Relaxed structures: YFe4As2

In YFe4As2, one As atom in 8 was replaced by Si, P or Ge. All runs used one cell of 28 atoms, in which the atoms and the lattice relaxed.

YFe4As2 (P42/mnm), spin-polarized, relaxed in r2SCAN:
{"group": "P4_2/mnm", "cell": {"a": 7.559, "c": 3.725}, "sites": [["As", "4f", 0.214, 0.786, 0.5], ["Fe", "8i", 0.0827, 0.3501, 0.5], ["Y", "2a", 0, 0, 0]]}

YFe4As2 (P42/mnm), spin-polarized, relaxed in r2SCAN+rVV10:
{"group": "P4_2/mnm", "cell": {"a": 7.523, "c": 3.719}, "sites": [["As", "4f", 0.2138, 0.7862, 0.5], ["Fe", "8i", 0.0833, 0.35, 0.5], ["Y", "2a", 0, 0, 0]]}

Si substituting for As in YFe4As2 (P42/mnm), 1 in 8, spin-polarized, relaxed in r2SCAN:
{"group": "Imm2", "cell": {"a": 7.436, "b": 10.663, "c": 10.713}, "sites": [["As", "2a", 0, 0, 0.7149], ["As", "2b", 0, 0.5, 0.2117], ["As", "2b", 0, 0.5, 0.7836], ["As", "8e", 0.2488, 0.286, 0.5003], ["Fe", "4d", 0, 0.211, 0.3677], ["Fe", "4d", 0, 0.2177, 0.6361], ["Fe", "4d", 0, 0.2811, 0.1341], ["Fe", "4d", 0, 0.2831, 0.8653], ["Fe", "8e", 0.2434, 0.1296, 0.2164], ["Fe", "8e", 0.2478, 0.365, 0.2838], ["Si", "2a", 0, 0, 0.2857], ["Y", "2a", 0, 0, 0.9986], ["Y", "2b", 0, 0.5, 0.5], ["Y", "4c", 0.249, 0, 0.4987]]}

Si substituting for As in YFe4As2 (P42/mnm), 1 in 8, spin-polarized, relaxed in PBEsol:
{"group": "Imm2", "cell": {"a": 7.331, "b": 10.063, "c": 10.094}, "sites": [["As", "2a", 0, 0, 0.2788], ["As", "2b", 0, 0.5, 0.2198], ["As", "2b", 0, 0.5, 0.7796], ["As", "8e", 0.2496, 0.2796, 0.5002], ["Fe", "4d", 0, 0.214, 0.6389], ["Fe", "4d", 0, 0.2177, 0.3628], ["Fe", "4d", 0, 0.2806, 0.8615], ["Fe", "4d", 0, 0.283, 0.1381], ["Fe", "8e", 0.2486, 0.1355, 0.7824], ["Fe", "8e", 0.2498, 0.3614, 0.717], ["Si", "2a", 0, 0, 0.721], ["Y", "2a", 0, 0, 0.0001], ["Y", "2b", 0, 0.5, 0.5003], ["Y", "4c", 0.2486, 0, 0.4999]]}

P substituting for As in YFe4As2 (P42/mnm), 1 in 8, spin-polarized, relaxed in r2SCAN:
{"group": "Imm2", "cell": {"a": 7.416, "b": 10.671, "c": 10.65}, "sites": [["As", "2a", 0, 0, 0.283], ["As", "2b", 0, 0.5, 0.22], ["As", "2b", 0, 0.5, 0.7886], ["As", "8e", 0.2492, 0.2856, 0.499], ["Fe", "4d", 0, 0.2093, 0.6296], ["Fe", "4d", 0, 0.2194, 0.3597], ["Fe", "4d", 0, 0.2838, 0.1392], ["Fe", "4d", 0, 0.2851, 0.87], ["Fe", "8e", 0.2329, 0.1273, 0.7835], ["Fe", "8e", 0.2439, 0.3635, 0.7173], ["P", "2a", 0, 0, 0.7065], ["Y", "2a", 0, 0, 0.0006], ["Y", "2b", 0, 0.5, 0.5005], ["Y", "4c", 0.2489, 0, 0.5022]]}

P substituting for As in YFe4As2 (P42/mnm), 1 in 8, spin-polarized, relaxed in PBEsol (doubtful):
{"group": "Imm2", "cell": {"a": 7.317, "b": 10.074, "c": 10.109}, "sites": [["As", "2a", 0, 0, 0.7212], ["As", "2b", 0, 0.5, 0.2186], ["As", "2b", 0, 0.5, 0.7801], ["As", "8e", 0.2494, 0.2789, 0.4999], ["Fe", "4d", 0, 0.2086, 0.3598], ["Fe", "4d", 0, 0.2196, 0.6375], ["Fe", "4d", 0, 0.2816, 0.1367], ["Fe", "4d", 0, 0.2839, 0.8614], ["Fe", "8e", 0.2447, 0.1329, 0.2183], ["Fe", "8e", 0.249, 0.3628, 0.2839], ["P", "2a", 0, 0, 0.2806], ["Y", "2a", 0, 0, 0.0032], ["Y", "2b", 0, 0.5, 0.4993], ["Y", "4c", 0.2471, 0, 0.499]]}

Ge substituting for As in YFe4As2 (P42/mnm), 1 in 8, spin-polarized, relaxed in r2SCAN:
{"group": "Imm2", "cell": {"a": 7.442, "b": 10.706, "c": 10.731}, "sites": [["As", "2a", 0, 0, 0.713], ["As", "2b", 0, 0.5, 0.2136], ["As", "2b", 0, 0.5, 0.7859], ["As", "8e", 0.2494, 0.2861, 0.4999], ["Fe", "4d", 0, 0.2159, 0.3652], ["Fe", "4d", 0, 0.2162, 0.6334], ["Fe", "4d", 0, 0.2818, 0.1355], ["Fe", "4d", 0, 0.2837, 0.8673], ["Fe", "8e", 0.2491, 0.1335, 0.7842], ["Fe", "8e", 0.2491, 0.3668, 0.7162], ["Ge", "2a", 0, 0, 0.2845], ["Y", "2a", 0, 0, 0.9988], ["Y", "2b", 0, 0.5, 0.5005], ["Y", "4c", 0.2499, 0.5, 0.9998]]}

Ge substituting for As in YFe4As2 (P42/mnm), 1 in 8, spin-polarized, relaxed in PBEsol:
{"group": "Imm2", "cell": {"a": 7.346, "b": 10.104, "c": 10.098}, "sites": [["As", "2a", 0, 0, 0.7203], ["As", "2b", 0, 0.5, 0.221], ["As", "2b", 0, 0.5, 0.7802], ["As", "8e", 0.2496, 0.2204, 0.9999], ["Fe", "4d", 0, 0.2168, 0.6367], ["Fe", "4d", 0, 0.2188, 0.3616], ["Fe", "4d", 0, 0.2821, 0.1382], ["Fe", "4d", 0, 0.2826, 0.8614], ["Fe", "8e", 0.2487, 0.3615, 0.7176], ["Fe", "8e", 0.2496, 0.1375, 0.7831], ["Ge", "2a", 0, 0, 0.2797], ["Y", "2a", 0, 0, 0.9991], ["Y", "2b", 0, 0.5, 0.5003], ["Y", "4c", 0.2495, 0.5, 0.0007]]}

Ge substituting for As in YFe4As2 (P42/mnm), 1 in 8, spin-polarized, relaxed in r2SCAN+rVV10:
{"group": "Imm2", "cell": {"a": 7.429, "b": 10.654, "c": 10.679}, "sites": [["As", "2a", 0, 0, 0.2871], ["As", "2b", 0, 0.5, 0.214], ["As", "2b", 0, 0.5, 0.7865], ["As", "8e", 0.2494, 0.2862, 0.5], ["Fe", "4d", 0, 0.2162, 0.6344], ["Fe", "4d", 0, 0.2164, 0.3668], ["Fe", "4d", 0, 0.2816, 0.8649], ["Fe", "4d", 0, 0.2834, 0.1325], ["Fe", "8e", 0.2492, 0.1333, 0.216], ["Fe", "8e", 0.2492, 0.3671, 0.2836], ["Ge", "2a", 0, 0, 0.7153], ["Y", "2a", 0, 0, 0.0013], ["Y", "2b", 0, 0.5, 0.4996], ["Y", "4c", 0.2498, 0.5, 0.0002]]}
